Relaxed structures from a DFT study of the reaction SiH4(g) → SiH3* + H* (dissociative adsorption; SiH3 goes to the Ge atom and H to the Sn atom) at the two atoms of one dimer (bare Ge and bare Sn) on otherwise H-covered Ge(001)-2×1

They can include metastable forms and reference structures, such as a clean host or a free molecule. Learned potentials proposed many of the starting structures, and made any amorphous part.

A slab (Ge111H50SiSn), relaxed in r2SCAN+rVV10 with the first 64 atoms held:
163
Lattice="16.001 0 0 0 16.001 0 0 0 27.5" pbc="T T F"
H 2 0.829 6
H 6 0.829 6
H 10.001 0.829 6
H 14.001 0.829 6
H 2 3.171 6
H 6 3.171 6
H 10.001 3.171 6
H 14.001 3.171 6
H 2 4.829 6
H 6 4.829 6
H 10.001 4.829 6
H 14.001 4.829 6
H 2 7.171 6
H 6 7.171 6
H 10.001 7.171 6
H 14.001 7.171 6
H 2 8.83 6
H 6 8.83 6
H 10.001 8.83 6
H 14.001 8.83 6
H 2 11.172 6
H 6 11.172 6
H 10.001 11.172 6
H 14.001 11.172 6
H 2 12.83 6
H 6 12.83 6
H 10.001 12.83 6
H 14.001 12.83 6
H 2 15.172 6
H 6 15.172 6
H 10.001 15.172 6
H 14.001 15.172 6
Ge 2 2 7
Ge 6 2 7
Ge 10.001 2 7
Ge 14.001 2 7
Ge 2 6 7
Ge 6 6 7
Ge 10.001 6 7
Ge 14.001 6 7
Ge 2 10.001 7
Ge 6 10.001 7
Ge 10.001 10.001 7
Ge 14.001 10.001 7
Ge 2 14.001 7
Ge 6 14.001 7
Ge 10.001 14.001 7
Ge 14.001 14.001 7
Ge 0 2 8.414
Ge 4 2 8.414
Ge 8.001 2 8.414
Ge 12.001 2 8.414
Ge 0 6 8.414
Ge 4 6 8.414
Ge 8.001 6 8.414
Ge 12.001 6 8.414
Ge 0 10.001 8.414
Ge 4 10.001 8.414
Ge 8.001 10.001 8.414
Ge 12.001 10.001 8.414
Ge 0 14.001 8.414
Ge 4 14.001 8.414
Ge 8.001 14.001 8.414
Ge 12.001 14.001 8.414
Ge 4.031 0 9.822
Ge 7.968 0 9.819
Ge 12.036 0 9.82
Ge 15.971 0 9.82
Ge 4.026 3.999 9.818
Ge 7.974 4.003 9.826
Ge 12.03 4.002 9.827
Ge 15.965 4 9.821
Ge 4.027 8.001 9.819
Ge 7.977 8.001 9.823
Ge 12.042 8.001 9.824
Ge 15.963 8.001 9.824
Ge 4.027 12.002 9.819
Ge 7.974 11.998 9.827
Ge 12.031 11.999 9.826
Ge 15.967 12.001 9.822
Ge 2 -0.001 11.149
Ge 10.001 0.002 11.138
Ge 1.996 3.998 11.146
Ge 1.997 8 11.147
Ge 1.998 12.001 11.148
Ge 10.001 4.01 11.167
Ge 10.009 8.002 11.151
Ge 10.003 11.993 11.166
Ge 6 0 11.318
Ge 14.007 0 11.316
Ge 5.995 3.99 11.309
Ge 14 4.004 11.322
Ge 6.001 8.001 11.308
Ge 14.003 8.001 11.335
Ge 5.996 12.009 11.311
Ge 14.002 11.997 11.322
Ge 1.998 2 12.511
Ge 10.004 1.995 12.509
Ge 1.995 5.999 12.508
Ge 10.049 6.023 12.542
Ge 1.998 10 12.51
Ge 10.051 9.982 12.543
Ge 2 14 12.513
Ge 10.007 14.009 12.505
Ge 6 1.999 12.782
Ge 14 1.998 12.776
Ge 5.979 5.996 12.756
Ge 13.981 5.993 12.794
Ge 5.983 10.004 12.762
Ge 13.983 10.008 12.794
Ge 6.001 14.002 12.78
Ge 14.003 14.003 12.776
Ge 8.09 5.961 14.046
Ge 0.116 2 14.07
Ge 3.882 1.998 14.069
Ge 8.121 1.997 14.068
Ge 11.886 1.991 14.065
Ge 0.11 5.997 14.063
Ge 3.877 5.995 14.067
Ge 11.904 6.07 14.149
Ge 11.906 9.932 14.149
Ge 0.112 10.002 14.063
Ge 3.879 10.001 14.071
Ge 8.097 10.036 14.052
Ge 0.118 14 14.072
Ge 3.884 14.001 14.071
Ge 8.123 14.008 14.06
Ge 11.888 14.013 14.064
Ge 8.952 7.992 15.099
Ge 0.752 0 15.331
Ge 3.247 0 15.332
Ge 8.759 0 15.332
Ge 11.254 0.001 15.329
Ge 0.75 4.002 15.329
Ge 3.245 3.997 15.331
Ge 8.788 3.99 15.325
Ge 11.285 4.003 15.303
Ge 0.743 7.999 15.323
Ge 3.238 7.997 15.323
Ge 0.752 11.997 15.331
Ge 3.248 12.001 15.331
Ge 8.793 12.02 15.318
Ge 11.289 12.001 15.301
Sn 11.556 8.001 16.019
H 7.728 7.815 16.737
H 0.22 0 16.775
H 3.785 0.002 16.774
H 11.788 0.001 16.773
H 0.218 4.001 16.773
H 3.786 4.005 16.772
H 8.225 4.014 16.758
H 11.776 3.964 16.762
H 0.218 7.999 16.77
H 3.771 7.992 16.77
H 6.111 9.622 16.783
H 0.221 11.995 16.775
H 3.789 11.994 16.773
H 8.231 12.02 16.752
H 11.775 12.041 16.762
H 8.217 15.996 16.773
Si 7.025 8.826 17.63
H 8.075 9.662 18.248
H 6.292 8.027 18.637

A slab (Ge111H50SiSn), relaxed in r2SCAN+rVV10 with the first 64 atoms held:
163
Lattice="16.001 0 0 0 16.001 0 0 0 27.5" pbc="T T F"
H 2 0.829 6
H 6 0.829 6
H 10.001 0.829 6
H 14.001 0.829 6
H 2 3.171 6
H 6 3.171 6
H 10.001 3.171 6
H 14.001 3.171 6
H 2 4.829 6
H 6 4.829 6
H 10.001 4.829 6
H 14.001 4.829 6
H 2 7.171 6
H 6 7.171 6
H 10.001 7.171 6
H 14.001 7.171 6
H 2 8.83 6
H 6 8.83 6
H 10.001 8.83 6
H 14.001 8.83 6
H 2 11.172 6
H 6 11.172 6
H 10.001 11.172 6
H 14.001 11.172 6
H 2 12.83 6
H 6 12.83 6
H 10.001 12.83 6
H 14.001 12.83 6
H 2 15.172 6
H 6 15.172 6
H 10.001 15.172 6
H 14.001 15.172 6
Ge 2 2 7
Ge 6 2 7
Ge 10.001 2 7
Ge 14.001 2 7
Ge 2 6 7
Ge 6 6 7
Ge 10.001 6 7
Ge 14.001 6 7
Ge 2 10.001 7
Ge 6 10.001 7
Ge 10.001 10.001 7
Ge 14.001 10.001 7
Ge 2 14.001 7
Ge 6 14.001 7
Ge 10.001 14.001 7
Ge 14.001 14.001 7
Ge 0 2 8.414
Ge 4 2 8.414
Ge 8.001 2 8.414
Ge 12.001 2 8.414
Ge 0 6 8.414
Ge 4 6 8.414
Ge 8.001 6 8.414
Ge 12.001 6 8.414
Ge 0 10.001 8.414
Ge 4 10.001 8.414
Ge 8.001 10.001 8.414
Ge 12.001 10.001 8.414
Ge 0 14.001 8.414
Ge 4 14.001 8.414
Ge 8.001 14.001 8.414
Ge 12.001 14.001 8.414
Ge 4.031 0 9.823
Ge 7.967 0 9.82
Ge 12.036 0 9.82
Ge 15.972 0 9.82
Ge 4.026 3.999 9.819
Ge 7.97 4.003 9.826
Ge 12.028 4.003 9.828
Ge 15.966 4 9.821
Ge 4.028 8 9.82
Ge 7.976 8 9.824
Ge 12.045 8 9.823
Ge 15.965 8.001 9.824
Ge 4.027 12.002 9.819
Ge 7.971 11.999 9.825
Ge 12.03 11.998 9.826
Ge 15.967 12.002 9.821
Ge 2.001 -0.001 11.15
Ge 10 0 11.139
Ge 1.997 3.999 11.147
Ge 1.999 8 11.148
Ge 10.012 8.001 11.149
Ge 1.998 12.002 11.147
Ge 9.996 4.009 11.166
Ge 9.999 11.994 11.163
Ge 6.001 0 11.32
Ge 14.007 -0.001 11.315
Ge 5.995 3.992 11.314
Ge 14.001 4.002 11.32
Ge 6.001 7.999 11.31
Ge 14.006 8 11.335
Ge 5.995 12.01 11.312
Ge 14.002 11.999 11.32
Ge 1.999 2 12.512
Ge 10.004 1.994 12.507
Ge 1.999 5.999 12.51
Ge 10.053 6.024 12.544
Ge 1.999 10.001 12.509
Ge 10.055 9.979 12.54
Ge 2 14 12.513
Ge 10.003 14.006 12.509
Ge 6 1.999 12.784
Ge 14.003 1.997 12.775
Ge 5.981 5.998 12.766
Ge 13.988 5.991 12.792
Ge 5.982 10.003 12.76
Ge 13.989 10.01 12.791
Ge 6 14.002 12.784
Ge 14.003 14.003 12.776
Ge 0.116 2 14.07
Ge 3.881 1.999 14.072
Ge 8.122 1.995 14.066
Ge 11.888 1.987 14.062
Ge 0.113 5.997 14.062
Ge 3.877 5.997 14.076
Ge 8.088 5.966 14.07
Ge 11.912 6.06 14.146
Ge 11.913 9.941 14.143
Ge 0.113 10.004 14.061
Ge 3.879 10.004 14.071
Ge 8.091 10.034 14.058
Ge 0.117 14 14.072
Ge 3.882 14.001 14.073
Ge 8.121 14.003 14.069
Ge 11.888 14.012 14.063
Ge 9.005 8.004 15.042
Ge 0.751 0 15.332
Ge 3.246 0 15.334
Ge 8.759 -0.001 15.334
Ge 11.255 0 15.329
Ge 0.748 4.002 15.329
Ge 3.243 3.996 15.336
Ge 8.798 3.983 15.326
Ge 11.292 3.997 15.304
Ge 0.739 8.001 15.32
Ge 3.232 8.003 15.324
Ge 0.752 11.998 15.331
Ge 3.248 12.002 15.335
Ge 8.794 12.011 15.325
Ge 11.29 12.002 15.304
Sn 11.565 8.002 16.002
H 5.907 6.004 16.707
H 6.564 8.336 16.652
H 0.216 0 16.774
H 3.783 0.002 16.776
H 8.22 0 16.776
H 11.791 0.001 16.771
H 0.214 4.001 16.772
H 3.78 3.999 16.778
H 8.236 4.002 16.759
H 11.786 3.96 16.762
H 0.21 8 16.765
H 3.752 8.008 16.775
H 0.217 11.996 16.774
H 3.789 11.99 16.776
H 8.23 11.981 16.757
H 11.784 12.039 16.762
Si 6.546 7.098 17.477
H 7.949 6.722 17.791
H 5.804 7.361 18.733

A slab (Ge111H50SiSn), relaxed in r2SCAN+rVV10 with the first 64 atoms held:
163
Lattice="16.001 0 0 0 16.001 0 0 0 27.5" pbc="T T F"
H 2 0.829 6
H 6 0.829 6
H 10.001 0.829 6
H 14.001 0.829 6
H 2 3.171 6
H 6 3.171 6
H 10.001 3.171 6
H 14.001 3.171 6
H 2 4.829 6
H 6 4.829 6
H 10.001 4.829 6
H 14.001 4.829 6
H 2 7.171 6
H 6 7.171 6
H 10.001 7.171 6
H 14.001 7.171 6
H 2 8.83 6
H 6 8.83 6
H 10.001 8.83 6
H 14.001 8.83 6
H 2 11.172 6
H 6 11.172 6
H 10.001 11.172 6
H 14.001 11.172 6
H 2 12.83 6
H 6 12.83 6
H 10.001 12.83 6
H 14.001 12.83 6
H 2 15.172 6
H 6 15.172 6
H 10.001 15.172 6
H 14.001 15.172 6
Ge 2 2 7
Ge 6 2 7
Ge 10.001 2 7
Ge 14.001 2 7
Ge 2 6 7
Ge 6 6 7
Ge 10.001 6 7
Ge 14.001 6 7
Ge 2 10.001 7
Ge 6 10.001 7
Ge 10.001 10.001 7
Ge 14.001 10.001 7
Ge 2 14.001 7
Ge 6 14.001 7
Ge 10.001 14.001 7
Ge 14.001 14.001 7
Ge 0 2 8.414
Ge 4 2 8.414
Ge 8.001 2 8.414
Ge 12.001 2 8.414
Ge 0 6 8.414
Ge 4 6 8.414
Ge 8.001 6 8.414
Ge 12.001 6 8.414
Ge 0 10.001 8.414
Ge 4 10.001 8.414
Ge 8.001 10.001 8.414
Ge 12.001 10.001 8.414
Ge 0 14.001 8.414
Ge 4 14.001 8.414
Ge 8.001 14.001 8.414
Ge 12.001 14.001 8.414
Ge 4.031 0 9.822
Ge 7.968 0 9.82
Ge 12.036 0 9.82
Ge 15.971 0 9.82
Ge 4.026 3.998 9.818
Ge 7.974 4.003 9.826
Ge 12.03 4.002 9.826
Ge 15.965 4 9.821
Ge 4.027 8.001 9.82
Ge 7.977 8.001 9.823
Ge 12.041 8.001 9.824
Ge 15.963 8.001 9.824
Ge 4.027 12.002 9.819
Ge 7.974 11.998 9.827
Ge 12.03 11.998 9.827
Ge 15.966 12.001 9.822
Ge 2 -0.001 11.149
Ge 10.001 0.002 11.138
Ge 1.996 3.998 11.146
Ge 1.997 8 11.147
Ge 1.998 12.001 11.148
Ge 10.001 4.01 11.166
Ge 10.009 8.002 11.152
Ge 10.002 11.991 11.167
Ge 6 0 11.318
Ge 14.006 0 11.316
Ge 5.995 3.99 11.309
Ge 14 4.004 11.322
Ge 6 8.002 11.308
Ge 14.003 8.001 11.336
Ge 5.996 12.008 11.311
Ge 14.001 11.997 11.322
Ge 1.998 2 12.511
Ge 10.003 1.996 12.509
Ge 1.994 5.999 12.508
Ge 10.049 6.022 12.542
Ge 1.998 10 12.511
Ge 10.051 9.981 12.545
Ge 1.999 14 12.512
Ge 10.007 14.008 12.505
Ge 6 1.999 12.782
Ge 14 1.998 12.776
Ge 5.978 5.996 12.756
Ge 13.98 5.993 12.794
Ge 5.983 10.004 12.763
Ge 13.982 10.008 12.795
Ge 5.999 14.002 12.78
Ge 14.001 14.003 12.776
Ge 8.09 5.96 14.044
Ge 0.115 2 14.07
Ge 3.881 1.998 14.069
Ge 8.12 1.997 14.068
Ge 11.885 1.991 14.066
Ge 0.109 5.997 14.063
Ge 3.876 5.995 14.067
Ge 11.903 6.07 14.149
Ge 0.111 10.002 14.064
Ge 3.879 10.001 14.073
Ge 8.096 10.035 14.055
Ge 0.116 14 14.07
Ge 3.882 14.002 14.07
Ge 8.122 14.008 14.059
Ge 11.887 14.013 14.064
Ge 11.906 9.932 14.15
Ge 8.948 7.99 15.102
Ge 0.751 -0.001 15.331
Ge 3.246 0 15.332
Ge 8.758 -0.001 15.332
Ge 11.253 0.001 15.329
Ge 0.749 4.002 15.329
Ge 3.244 3.997 15.331
Ge 8.787 3.99 15.325
Ge 11.284 4.003 15.303
Ge 0.742 7.998 15.324
Ge 3.238 7.996 15.325
Ge 0.75 11.998 15.33
Ge 3.246 12.003 15.332
Ge 8.791 12.02 15.319
Ge 11.288 12.001 15.302
Sn 11.552 8 16.018
H 7.726 7.798 16.722
H 0.218 -0.001 16.774
H 3.784 0.001 16.774
H 11.786 0.001 16.772
H 0.218 4.001 16.773
H 3.785 4.004 16.772
H 8.224 4.017 16.758
H 11.775 3.964 16.763
H 0.218 7.997 16.771
H 3.772 7.989 16.771
H 6.126 9.62 16.82
H 0.219 11.998 16.775
H 3.786 12 16.775
H 8.228 12.023 16.752
H 11.776 12.042 16.763
H 8.216 15.995 16.773
Si 7.08 8.835 17.633
H 8.165 9.672 18.181
H 6.398 8.057 18.692
